Relaxed structures from a DFT study of an N vacancy near the interface of Al2O3 on Al0.25Ga0.75N(0001)

They can include metastable forms and reference structures, such as a clean host or a free molecule. Learned potentials proposed many of the starting structures, and made any amorphous part.

A periodic cell (Al71Ga56H4N74O79, charge -4, net moment 1 μB), relaxed in r2SCAN:
284
Lattice="11.4785 0 0 -0.4415 11.47 0 -0.3357 -0.4538 23.5157" pbc="T T T"
N 7.84 5.498 0.046
N 0.799 10.094 0.034
N 8.716 2.398 0.128
N 2.527 4.005 0.1
N 10.944 4.806 0.088
N 0.352 1.688 0.163
N 4.71 6.298 0.181
N 6.92 8.597 0.173
N 3.956 9.331 0.243
N 6.538 0.164 0.295
N 1.74 7.093 0.253
N 10.039 7.853 0.308
N 9.111 10.924 0.313
Al 5.176 1.46 0.714
Ga 2.177 2.179 0.71
Ga 10.474 3.013 0.737
Ga 7.346 3.722 0.687
Ga 4.322 4.467 0.751
Ga 1.215 5.266 0.789
Ga 9.569 6.008 0.809
Ga 6.536 6.766 0.785
Al 3.486 7.576 0.843
Ga 0.356 8.36 0.848
Ga 2.562 10.626 0.753
Ga 10.958 11.348 0.798
Al 8.283 0.722 0.876
Ga 8.668 9.097 0.905
Al 5.668 9.84 0.862
N 5.178 1.398 2.637
N 8.239 0.685 2.744
N 2.156 2.172 2.659
N 10.51 2.98 2.675
N 7.392 3.733 2.668
N 4.324 4.496 2.687
N 1.225 5.322 2.721
N 6.517 6.804 2.731
N 3.395 7.562 2.72
N 5.661 9.895 2.737
N 2.549 10.669 2.694
N 10.949 11.376 2.726
N 9.602 6.025 2.752
N 0.391 8.316 2.78
N 8.723 9.098 2.814
Al 6.5 0.189 3.343
Al 3.444 0.939 3.333
Ga 5.631 3.196 3.322
Ga 2.545 3.985 3.315
Ga 0.374 1.711 3.357
Ga 8.734 2.481 3.352
Ga 10.947 4.752 3.376
Ga 7.827 5.504 3.369
Ga 4.744 6.278 3.366
Al 1.678 7.051 3.376
Ga 10.07 7.813 3.397
Ga 6.951 8.583 3.42
Ga 3.863 9.371 3.357
Ga 0.808 10.129 3.401
Ga 9.172 10.903 3.407
N 6.537 0.17 5.229
N 3.436 0.876 5.196
N 2.546 4.04 5.208
N 0.292 1.739 5.269
N 8.765 2.483 5.294
N 5.636 3.214 5.263
N 10.919 4.716 5.32
N 7.808 5.545 5.315
N 4.796 6.313 5.313
N 1.658 7.06 5.262
N 10.039 7.844 5.34
N 3.844 9.381 5.295
N 0.83 10.144 5.336
N 6.997 8.557 5.365
N 9.187 10.842 5.351
Ga 8.29 0.685 5.933
Ga 5.157 1.419 5.905
Al 10.499 2.961 5.943
Ga 7.395 3.726 5.931
Ga 4.282 4.486 5.901
Ga 1.23 5.255 5.948
Ga 9.61 6.024 5.938
Al 6.523 6.8 5.925
Ga 3.423 7.58 5.929
Al 8.744 9.096 5.945
Ga 5.631 9.872 5.923
Al 2.563 10.663 5.929
Ga -0.059 -0.028 5.971
Ga 0.357 8.351 5.956
Ga 2.093 2.277 6.153
N 5.247 1.406 7.837
N 10.375 2.93 7.825
N 4.179 4.428 7.834
N 6.512 6.786 7.809
N 8.767 9.113 7.837
N 2.597 10.581 7.816
N 0.006 0.057 7.927
N 8.309 0.691 7.887
N 7.389 3.702 7.883
N 1.229 5.292 7.901
N 9.615 6.013 7.878
N 3.437 7.611 7.88
N 0.347 8.366 7.905
N 5.596 9.853 7.869
Ga 3.337 1.041 8.438
Ga 5.564 3.204 8.44
Al 2.353 3.736 8.428
Ga 4.709 6.229 8.412
Ga 6.967 8.603 8.44
Ga 6.528 0.169 8.508
Al 8.702 2.447 8.466
Ga 10.938 4.682 8.494
Ga 7.835 5.51 8.467
Ga 1.669 7.061 8.511
Ga 10.069 7.795 8.503
Al 3.858 9.372 8.48
Ga 0.842 10.165 8.543
Ga 9.257 10.926 8.496
Al 0.391 1.897 8.552
N 4.773 6.253 10.34
N 8.756 2.457 10.361
N 5.604 3.244 10.398
N 2.679 4.021 10.424
N 7.81 5.526 10.429
N 6.936 8.676 10.383
N 3.862 9.363 10.384
N 9.221 10.857 10.441
N 6.501 0.169 10.477
N 10.861 4.68 10.493
N 1.676 7.005 10.508
N 10.06 7.75 10.461
N 0.854 10.043 10.527
N 3.472 0.78 10.59
N 0.213 1.625 10.584
Ga 2.102 2.149 10.55
Ga 7.395 3.702 10.917
Ga 1.235 5.146 10.904
Ga 6.495 6.849 10.946
Ga 5.148 1.472 11.048
Al 4.376 4.536 10.988
Ga 3.485 7.555 10.966
Ga 8.747 9.097 10.974
Al 5.589 9.89 10.994
Ga 8.302 0.661 11.062
Al 10.445 2.911 11.061
Ga 0.343 8.256 11.133
Al 2.57 10.562 11.147
Ga -0.064 -0.178 11.204
Ga 9.544 5.994 11.162
H 8.339 0.674 12.602
O 6.565 7.333 12.73
O 5.314 9.882 12.744
O 7.375 3.404 12.781
O 4.765 4.756 12.766
O 1.081 4.933 12.767
O 3.841 7.44 12.794
O 9.04 8.978 12.822
O 4.838 2.001 12.905
O 10.41 2.967 12.904
O 8.981 6.135 13.022
O -0.268 10.717 13.027
O 2.563 10.692 12.965
O 1.904 2.317 13.061
O 0.212 7.879 13.061
Al 8.121 7.668 13.536
Al 0.608 3.381 13.603
Al 5.726 3.401 13.63
Al 5.278 8.268 13.687
Al 8.795 2.881 13.767
Al 3.967 5.994 13.814
Al 0.81 6.356 13.772
Al 3.374 2.136 13.943
Al 10.558 9.201 13.925
Al 4.15 10.722 13.852
Al 1.149 11.16 14.167
O 8.707 1.307 14.644
O -0.403 5.574 14.733
O 2.376 6.147 14.677
O 5.591 0.346 14.841
Al 9.303 5.755 14.791
O 6.929 8.559 14.764
O 4.155 3.539 14.851
O 5.077 6.75 14.93
O 4.218 9.278 14.881
O 3.165 0.662 14.999
O 9.498 7.655 15.02
O 0.458 0.807 15.081
O 6.702 2.917 15.114
O 9.051 3.99 15.083
O 0.754 9.671 15.147
O 9.473 10.203 15.121
Al 10.183 0.448 15.25
Al 7.062 1.088 15.438
O 0.743 3.386 15.384
O 7.501 5.851 15.552
Al 8.002 9.53 15.828
Al 6.477 7.233 16.007
Al 7.507 4.143 16.201
Al 4.526 0.74 16.347
Al -0.171 4.754 16.33
Al 2.313 6.312 16.445
O 7.289 11.008 16.416
Al 0.534 1.948 16.547
Al 4.364 3.855 16.584
Al 3.996 9.006 16.564
O 10.305 1.267 16.789
O 2.476 8.071 16.754
Al 0.976 9.128 16.781
O 9.702 5.727 16.889
Al 9.596 7.499 16.928
O 6.157 1.333 17.048
O 0.754 6.033 17.048
O 7.942 8.194 17.017
O 3.824 2.26 17.135
O 5.284 7.932 17.225
O 5.936 4.413 17.25
O 3.292 5.111 17.295
O 10.8 8.767 17.311
O 3.955 10.646 17.298
O -0.242 3.405 17.557
O 8.484 3.695 17.687
Al 7.174 0.281 17.93
O 1.497 1.332 17.985
Al 9.612 2.381 17.955
O 1.575 9.819 18.358
Al 9.065 5.251 18.578
O 8.485 1.11 18.657
Al 3.272 2.24 18.813
O 9.717 7.171 18.916
Al 5.064 7.578 18.947
Al 10.263 9.181 19.001
Al 1.515 -0.076 19.091
Al 5.886 4.545 19.07
O 5.903 10.702 19.084
O 2.097 3.595 19.186
Al 2.926 5.218 19.236
O 3.746 8.736 19.248
O 8.674 10.028 19.189
Al 4.085 10.574 19.205
O -0.636 10.909 19.177
Al 0.271 3.37 19.327
O 4.648 5.919 19.309
O 3.4 0.528 19.449
O 1.715 6.573 19.401
O 10.56 2.054 19.487
O 4.78 3.191 19.526
O 10.632 4.853 19.496
Al 1.958 8.375 19.525
Al 9.846 0.382 19.557
O 7.522 5.137 19.576
Al -0.164 6.579 19.677
Al 7.108 9.592 19.707
O 6.501 8.001 19.791
O 0.145 8.436 19.948
O 1.583 -0.338 20.999
O 6.712 1.996 21.181
O 0.542 3.538 21.198
O 3.049 5.023 21.159
O 3.989 10.535 21.171
O 9.279 0.52 21.275
O 2.063 8.609 21.338
O 3.387 2.201 21.398
Al 5.221 2.846 21.428
O 8.927 3.767 21.449
O 5.789 4.677 21.396
O 10.828 6.297 21.444
Al 3.179 0.377 21.546
Al 7.585 5.049 21.527
O 7.228 9.673 21.477
O 8.017 6.845 21.592
O 4.819 7.561 21.571
O 10.008 9.198 21.576
Al 0.477 9.522 21.62
Al 10.586 4.474 21.704
Al 8.324 2.036 21.758
Al 2.23 3.553 21.75
Al 4.463 5.813 21.84
Al 6.623 7.99 21.758
Al 3.68 8.932 21.907
Al 9.63 7.46 22.002
Al 8.739 10.393 22.02
H 0.007 1.208 22.657
H 1.369 6.668 22.748
H 6.234 -0.314 22.786
N 3.162 0.43 23.502
N 5.241 2.724 23.51

A periodic cell (Al71Ga56H4N74O79, charge -3), relaxed in r2SCAN:
284
Lattice="11.4785 0 0 -0.4415 11.47 0 -0.3357 -0.4538 23.5157" pbc="T T T"
N 7.853 5.488 0.047
N 0.804 10.078 0.034
N 8.733 2.39 0.136
N 2.538 3.99 0.107
N 10.96 4.79 0.111
N 0.366 1.675 0.174
N 4.72 6.28 0.19
N 6.931 8.584 0.172
N 3.968 9.313 0.237
N 6.556 0.15 0.289
N 1.749 7.071 0.266
N 10.049 7.839 0.314
N 9.126 10.914 0.316
Al 5.198 1.448 0.695
Ga 2.191 2.165 0.712
Ga 7.361 3.713 0.689
Ga 2.571 10.603 0.734
Ga 10.49 2.996 0.754
Ga 4.329 4.451 0.765
Ga 1.233 5.244 0.815
Ga 9.579 5.994 0.816
Ga 6.548 6.754 0.784
Al 3.497 7.56 0.843
Ga 10.971 11.336 0.806
Al 8.298 0.712 0.877
Ga 0.366 8.342 0.85
Ga 8.678 9.087 0.905
Al 5.679 9.827 0.855
N 5.211 1.385 2.619
N 8.259 0.673 2.749
N 2.179 2.143 2.673
N 10.536 2.956 2.703
N 7.41 3.718 2.677
N 4.322 4.471 2.715
N 6.526 6.787 2.735
N 3.407 7.538 2.724
N 5.673 9.881 2.735
N 2.559 10.633 2.674
N 10.965 11.368 2.744
N 1.252 5.286 2.76
N 9.618 6.006 2.763
N 0.404 8.29 2.788
N 8.736 9.087 2.818
Al 6.523 0.172 3.33
Al 3.485 0.894 3.266
Ga 5.649 3.182 3.318
Ga 3.879 9.345 3.342
Ga 0.401 1.691 3.38
Ga 8.753 2.466 3.36
Ga 2.558 3.941 3.361
Ga 10.959 4.734 3.392
Ga 7.839 5.492 3.369
Ga 4.756 6.258 3.368
Al 1.693 7.026 3.382
Ga 10.079 7.797 3.395
Ga 6.964 8.568 3.413
Ga 0.819 10.106 3.394
Ga 9.187 10.889 3.41
N 3.526 0.785 5.117
N 6.567 0.155 5.226
N 0.375 1.727 5.34
N 8.806 2.468 5.315
N 5.656 3.204 5.273
N 2.549 3.92 5.309
N 10.934 4.697 5.348
N 7.818 5.537 5.322
N 4.8 6.281 5.327
N 1.672 7.015 5.277
N 10.044 7.832 5.344
N 3.861 9.342 5.289
N 0.839 10.12 5.338
N 7.005 8.545 5.364
N 9.208 10.835 5.364
Ga 8.312 0.673 5.936
Ga 5.21 1.404 5.872
Ga 7.424 3.721 5.925
Ga 4.299 4.467 5.927
Ga 9.616 6.017 5.938
Al 6.53 6.79 5.923
Ga 3.435 7.554 5.929
Ga 0.36 8.323 5.946
Al 8.751 9.086 5.944
Ga 5.644 9.856 5.909
Al 2.58 10.604 5.893
Ga -0.047 -0.055 5.999
Ga 2.257 2.056 6.017
Al 10.535 2.945 5.964
Ga 1.24 5.219 5.963
N 5.183 1.448 7.824
N 6.508 6.801 7.811
N 8.756 9.12 7.84
N 2.567 10.594 7.795
N 8.282 0.71 7.897
N 10.449 2.923 7.867
N 7.413 3.709 7.884
N 4.173 4.453 7.875
N 1.228 5.253 7.937
N 9.608 6.022 7.885
N 3.426 7.627 7.886
N 0.338 8.345 7.899
N 5.581 9.876 7.859
N -0.018 0.047 7.966
Ga 3.259 1.064 8.237
Ga 5.589 3.239 8.432
Ga 4.719 6.271 8.426
Ga 6.956 8.623 8.437
Ga 6.485 0.195 8.492
Al 8.721 2.455 8.471
Ga 10.904 4.716 8.525
Ga 7.829 5.529 8.475
Ga 1.665 7.069 8.515
Ga 10.053 7.805 8.515
Al 3.848 9.398 8.465
Ga 0.811 10.138 8.533
Ga 9.219 10.921 8.51
Al 2.419 3.905 8.603
Al 0.349 1.839 8.677
N 3.325 0.926 10.371
N 8.742 2.475 10.366
N 5.583 3.295 10.383
N 7.794 5.553 10.436
N 4.754 6.305 10.354
N 6.914 8.714 10.38
N 3.834 9.436 10.368
N 6.429 0.217 10.458
N 2.663 4.061 10.509
N 10.847 4.702 10.515
N 1.666 7.048 10.511
N 10.044 7.775 10.474
N 0.823 10.071 10.513
N 9.18 10.89 10.461
N 0.207 1.663 10.628
Ga 2.036 2.257 10.939
Ga 7.38 3.728 10.918
Ga 1.201 5.223 10.937
Ga 5.066 1.528 10.955
Al 4.385 4.597 11.019
Ga 6.487 6.887 10.953
Ga 3.469 7.62 10.973
Ga 8.723 9.118 10.992
Al 5.569 9.927 10.982
Ga 8.243 0.689 11.067
Al 10.406 2.945 11.091
Al 2.529 10.655 11.055
Ga -0.102 -0.178 11.216
Ga 9.522 6.023 11.188
Ga 0.324 8.286 11.151
H 8.241 0.686 12.605
O 6.563 7.364 12.733
O 5.317 9.923 12.732
O 4.748 2.015 12.828
O 7.335 3.395 12.767
O 4.757 4.786 12.789
O 1.088 4.969 12.774
O 3.844 7.499 12.79
O 9.033 8.985 12.833
O 10.38 2.989 12.921
O 2.579 10.833 12.873
O 1.88 2.386 12.982
O 8.963 6.136 13.04
O -0.268 10.709 13.021
O 0.206 7.891 13.078
Al 5.689 3.385 13.62
Al 0.55 3.463 13.636
Al 8.119 7.673 13.552
Al 5.29 8.316 13.691
Al 8.744 2.886 13.778
Al 3.97 6.056 13.808
Al 0.803 6.378 13.799
Al 4.144 10.765 13.818
Al 3.335 2.142 13.945
Al 10.545 9.196 13.944
Al 1.135 11.166 14.168
O 8.688 1.302 14.633
O -0.407 5.493 14.693
O 2.383 6.172 14.669
O 5.55 0.406 14.818
O 4.146 3.499 14.846
Al 9.299 5.749 14.814
O 6.935 8.582 14.768
O 5.074 6.8 14.931
O 4.206 9.33 14.86
O 3.112 0.677 14.987
O 0.441 0.836 15.038
O 9.533 7.653 15.018
O 6.694 2.92 15.092
O 9.022 3.988 15.085
O 0.767 9.686 15.146
O 9.474 10.214 15.129
Al 10.171 0.464 15.239
Al 7.044 1.094 15.438
O 0.81 3.384 15.389
O 7.493 5.864 15.558
Al 8.002 9.55 15.842
Al 6.484 7.255 16.014
Al 7.489 4.147 16.2
Al -0.15 4.761 16.337
Al 4.507 0.756 16.351
Al 2.331 6.338 16.439
O 7.261 11.019 16.406
Al 0.543 1.945 16.545
Al 4.005 9.03 16.547
Al 4.349 3.851 16.582
O 2.493 8.093 16.74
O 10.307 1.28 16.774
Al 0.985 9.136 16.784
O 9.712 5.727 16.863
Al 9.614 7.505 16.933
O 6.145 1.344 17.043
O 0.747 6.092 16.985
O 7.955 8.199 17.008
O 3.807 2.262 17.14
O 5.925 4.405 17.24
O 5.291 7.96 17.222
O 3.28 5.113 17.28
O 10.805 8.785 17.308
O 3.95 10.662 17.291
O -0.227 3.409 17.543
O 8.484 3.701 17.677
Al 7.161 0.293 17.931
Al 9.611 2.386 17.948
O 1.49 1.315 17.972
O 1.579 9.817 18.363
O 8.486 1.111 18.644
Al 9.07 5.254 18.567
Al 3.289 2.244 18.832
O 9.721 7.166 18.896
Al 5.066 7.583 18.943
Al 10.266 9.19 19.002
Al 1.516 -0.077 19.094
Al 5.89 4.546 19.067
O 5.9 10.706 19.081
O 2.102 3.593 19.182
Al 2.928 5.218 19.238
O 3.746 8.734 19.248
O 8.673 10.03 19.182
Al 4.082 10.572 19.207
O -0.635 10.913 19.183
Al 0.273 3.373 19.325
O 4.65 5.919 19.288
O 1.71 6.567 19.379
O 3.4 0.527 19.45
O 10.559 2.06 19.475
O 4.791 3.187 19.525
O 10.644 4.859 19.468
Al 1.958 8.37 19.525
Al 9.845 0.387 19.554
O 7.528 5.134 19.569
Al -0.167 6.576 19.68
Al 7.108 9.599 19.709
O 6.504 8.004 19.787
O 0.144 8.429 19.946
O 1.588 -0.347 21.002
O 6.726 1.999 21.184
O 0.548 3.539 21.196
O 3.054 5.022 21.158
O 3.99 10.526 21.167
O 9.287 0.517 21.274
O 2.065 8.595 21.337
O 3.394 2.198 21.395
Al 5.234 2.843 21.431
O 5.797 4.675 21.391
O 10.828 6.284 21.444
Al 3.184 0.371 21.545
O 8.943 3.765 21.453
Al 7.595 5.043 21.523
O 7.234 9.67 21.478
O 8.024 6.839 21.588
O 4.827 7.548 21.568
O 10.011 9.188 21.575
Al 0.48 9.513 21.62
Al 10.597 4.465 21.731
Al 8.339 2.034 21.764
Al 2.236 3.55 21.754
Al 4.47 5.804 21.849
Al 6.631 7.984 21.753
Al 3.686 8.918 21.899
Al 9.634 7.452 22.007
Al 8.748 10.388 22.021
H 0.018 1.196 22.668
H 6.261 -0.335 22.78
H 1.374 6.633 22.761
N 3.175 0.418 23.503
N 5.253 2.719 23.512

A periodic cell (Al71Ga56H4N74O79, charge -3), relaxed in r2SCAN:
284
Lattice="11.4785 0 0 -0.4415 11.47 0 -0.3357 -0.4538 23.5157" pbc="T T T"
N 5.578 3.181 0.001
N 0.799 10.097 0.038
N 8.719 2.401 0.131
N 2.527 4.008 0.1
N 10.944 4.806 0.086
N 7.842 5.502 0.053
N 0.352 1.689 0.164
N 4.713 6.301 0.183
N 6.923 8.599 0.176
N 3.956 9.335 0.244
N 6.54 0.166 0.295
N 1.739 7.097 0.254
N 10.041 7.854 0.309
N 9.112 10.924 0.312
Al 5.177 1.462 0.716
Ga 2.178 2.183 0.71
Ga 10.475 3.015 0.738
Ga 7.348 3.724 0.687
Ga 4.324 4.471 0.75
Ga 1.214 5.269 0.786
Ga 9.571 6.009 0.809
Ga 6.537 6.769 0.786
Al 3.488 7.58 0.844
Ga 2.564 10.628 0.753
Ga 10.957 11.348 0.799
Al 8.285 0.723 0.876
Ga 0.355 8.362 0.851
Ga 8.67 9.098 0.905
Al 5.668 9.842 0.863
N 5.179 1.401 2.637
N 8.242 0.686 2.743
N 2.156 2.175 2.656
N 10.511 2.983 2.673
N 7.395 3.735 2.667
N 4.327 4.498 2.684
N 1.226 5.325 2.717
N 6.52 6.806 2.73
N 3.397 7.564 2.72
N 5.662 9.896 2.737
N 2.549 10.671 2.693
N 10.951 11.377 2.724
N 9.604 6.026 2.75
N 0.391 8.318 2.78
N 8.725 9.1 2.812
Al 6.502 0.191 3.343
Al 3.445 0.942 3.333
Ga 5.632 3.198 3.322
Ga 2.547 3.99 3.311
Ga 0.374 1.713 3.356
Ga 8.735 2.482 3.353
Ga 10.949 4.754 3.377
Ga 7.829 5.506 3.368
Ga 4.745 6.281 3.366
Al 1.679 7.053 3.377
Ga 10.071 7.815 3.396
Ga 6.952 8.586 3.42
Ga 3.864 9.374 3.359
Ga 0.81 10.131 3.404
Ga 9.174 10.906 3.408
N 6.538 0.173 5.227
N 3.436 0.881 5.194
N 2.548 4.049 5.199
N 0.291 1.741 5.263
N 8.767 2.486 5.291
N 5.637 3.218 5.26
N 10.92 4.718 5.317
N 7.81 5.547 5.311
N 4.797 6.317 5.31
N 1.658 7.063 5.261
N 10.04 7.846 5.336
N 3.843 9.385 5.295
N 0.831 10.147 5.336
N 9.189 10.845 5.348
N 6.998 8.561 5.361
Ga 8.291 0.687 5.932
Ga 5.158 1.422 5.907
Al 10.502 2.963 5.944
Ga 7.396 3.729 5.931
Ga 4.283 4.489 5.901
Ga 9.612 6.025 5.938
Al 6.524 6.802 5.924
Ga 3.424 7.583 5.928
Al 8.746 9.098 5.944
Ga 5.632 9.876 5.923
Al 2.564 10.67 5.933
Ga -0.058 -0.023 5.974
Ga 1.232 5.256 5.951
Ga 0.358 8.353 5.957
Ga 2.094 2.288 6.145
N 5.259 1.409 7.834
N 10.374 2.931 7.825
N 4.183 4.433 7.831
N 6.514 6.789 7.806
N 8.768 9.114 7.834
N 2.597 10.599 7.82
N 0.007 0.057 7.928
N 8.314 0.692 7.883
N 7.391 3.706 7.879
N 1.233 5.283 7.9
N 9.617 6.016 7.874
N 3.437 7.616 7.877
N 0.35 8.366 7.902
N 5.597 9.854 7.866
Ga 5.566 3.208 8.439
Al 2.358 3.708 8.433
Ga 4.71 6.233 8.411
Ga 6.967 8.604 8.439
Ga 6.533 0.17 8.507
Ga 3.348 1.063 8.455
Al 8.701 2.45 8.466
Ga 10.94 4.682 8.494
Ga 7.837 5.512 8.467
Ga 1.671 7.057 8.508
Ga 10.071 7.796 8.503
Al 3.857 9.38 8.479
Ga 0.844 10.166 8.545
Ga 9.258 10.926 8.497
Al 0.384 1.898 8.566
N 4.772 6.255 10.337
N 8.755 2.458 10.36
N 5.604 3.246 10.395
N 2.676 4.017 10.427
N 7.81 5.528 10.426
N 6.937 8.676 10.379
N 3.861 9.367 10.383
N 9.22 10.858 10.439
N 6.5 0.171 10.474
N 10.861 4.682 10.491
N 1.677 7.007 10.504
N 10.06 7.751 10.459
N 0.854 10.044 10.526
N 3.465 0.788 10.592
N 0.213 1.626 10.589
Ga 2.097 2.158 10.622
Ga 7.394 3.704 10.917
Ga 1.235 5.151 10.902
Ga 6.494 6.85 10.946
Ga 5.148 1.475 11.047
Al 4.375 4.538 10.987
Ga 3.486 7.558 10.966
Ga 8.746 9.097 10.974
Al 5.59 9.89 10.992
Ga 8.301 0.662 11.064
Al 10.442 2.914 11.063
Ga 0.343 8.257 11.132
Al 2.569 10.564 11.147
Ga -0.067 -0.18 11.207
Ga 9.544 5.996 11.16
H 8.34 0.671 12.603
O 6.567 7.333 12.728
O 5.317 9.881 12.741
O 7.375 3.406 12.78
O 4.763 4.758 12.763
O 1.081 4.941 12.765
O 3.84 7.44 12.792
O 9.04 8.978 12.819
O 4.836 2.004 12.902
O 10.409 2.973 12.904
O 1.908 2.332 13.036
O 8.985 6.136 13.018
O -0.265 10.715 13.028
O 2.565 10.697 12.965
O 0.214 7.881 13.058
Al 8.122 7.669 13.536
Al 0.607 3.391 13.602
Al 5.726 3.403 13.628
Al 5.279 8.266 13.686
Al 8.794 2.883 13.769
Al 3.966 5.995 13.814
Al 0.811 6.361 13.773
Al 4.155 10.72 13.847
Al 3.372 2.141 13.94
Al 10.557 9.201 13.924
Al 1.15 11.157 14.172
O 8.706 1.309 14.646
O -0.4 5.575 14.735
O 2.376 6.15 14.68
O 5.585 0.349 14.839
O 4.151 3.543 14.85
Al 9.305 5.755 14.788
O 6.929 8.559 14.763
O 5.078 6.751 14.931
O 4.219 9.278 14.878
O 3.154 0.674 15
O 9.5 7.655 15.018
O 0.457 0.81 15.077
O 6.701 2.92 15.113
O 9.053 3.992 15.085
O 9.473 10.203 15.121
O 0.756 9.67 15.152
Al 10.181 0.45 15.251
Al 7.059 1.09 15.437
O 0.749 3.386 15.383
O 7.505 5.854 15.553
Al 8 9.534 15.827
Al 6.477 7.235 16.005
Al 7.509 4.146 16.201
Al 4.521 0.743 16.344
Al -0.169 4.757 16.332
Al 2.314 6.314 16.448
O 7.286 11.011 16.416
Al 0.535 1.949 16.546
Al 4.364 3.858 16.582
Al 3.997 9.008 16.56
O 10.307 1.267 16.792
O 2.479 8.072 16.762
Al 0.978 9.128 16.784
O 9.705 5.729 16.896
Al 9.595 7.501 16.924
O 6.153 1.335 17.047
O 7.944 8.199 17.019
O 3.823 2.264 17.137
O 0.756 6.033 17.055
O 5.936 4.417 17.25
O 5.284 7.934 17.227
O 3.293 5.113 17.302
O 10.803 8.765 17.315
O 3.951 10.648 17.299
O -0.24 3.407 17.559
O 8.483 3.697 17.691
Al 7.17 0.284 17.929
O 1.497 1.337 17.993
Al 9.611 2.382 17.955
O 1.576 9.82 18.365
Al 9.066 5.251 18.58
O 8.482 1.11 18.66
Al 3.271 2.241 18.812
O 9.717 7.171 18.926
Al 5.064 7.58 18.947
Al 10.263 9.18 19.002
Al 1.513 -0.075 19.094
Al 5.886 4.546 19.065
O 5.901 10.703 19.084
O 2.099 3.596 19.2
Al 2.925 5.221 19.236
O 8.675 10.028 19.203
Al 4.083 10.575 19.203
O -0.636 10.909 19.183
Al 0.271 3.366 19.327
O 4.649 5.921 19.319
O 3.747 8.737 19.262
O 1.714 6.574 19.408
O 3.398 0.53 19.458
O 10.557 2.055 19.49
O 4.783 3.193 19.533
O 10.632 4.851 19.51
Al 1.957 8.377 19.529
Al 9.844 0.383 19.557
O 7.521 5.136 19.582
Al -0.164 6.58 19.679
Al 7.106 9.593 19.707
O 6.5 8.001 19.797
O 0.144 8.439 19.957
O 1.58 -0.333 21.008
O 6.709 1.995 21.191
O 0.542 3.529 21.204
O 3.046 5.029 21.166
O 3.989 10.54 21.178
O 9.283 0.523 21.281
O 2.062 8.61 21.345
O 3.391 2.203 21.409
Al 5.222 2.85 21.427
O 5.79 4.679 21.409
Al 3.18 0.38 21.545
O 8.925 3.768 21.455
Al 7.584 5.049 21.526
O 10.83 6.299 21.451
O 7.224 9.675 21.479
O 8.018 6.845 21.598
O 4.822 7.565 21.581
O 10.009 9.199 21.587
Al 0.477 9.524 21.619
Al 2.231 3.555 21.747
Al 10.586 4.474 21.694
Al 8.325 2.037 21.758
Al 4.464 5.817 21.838
Al 6.624 7.992 21.757
Al 3.68 8.934 21.905
Al 9.631 7.461 22.001
Al 8.736 10.393 22.017
H 0.008 1.21 22.659
H 1.369 6.674 22.75
H 6.235 -0.312 22.786
N 3.159 0.434 23.507
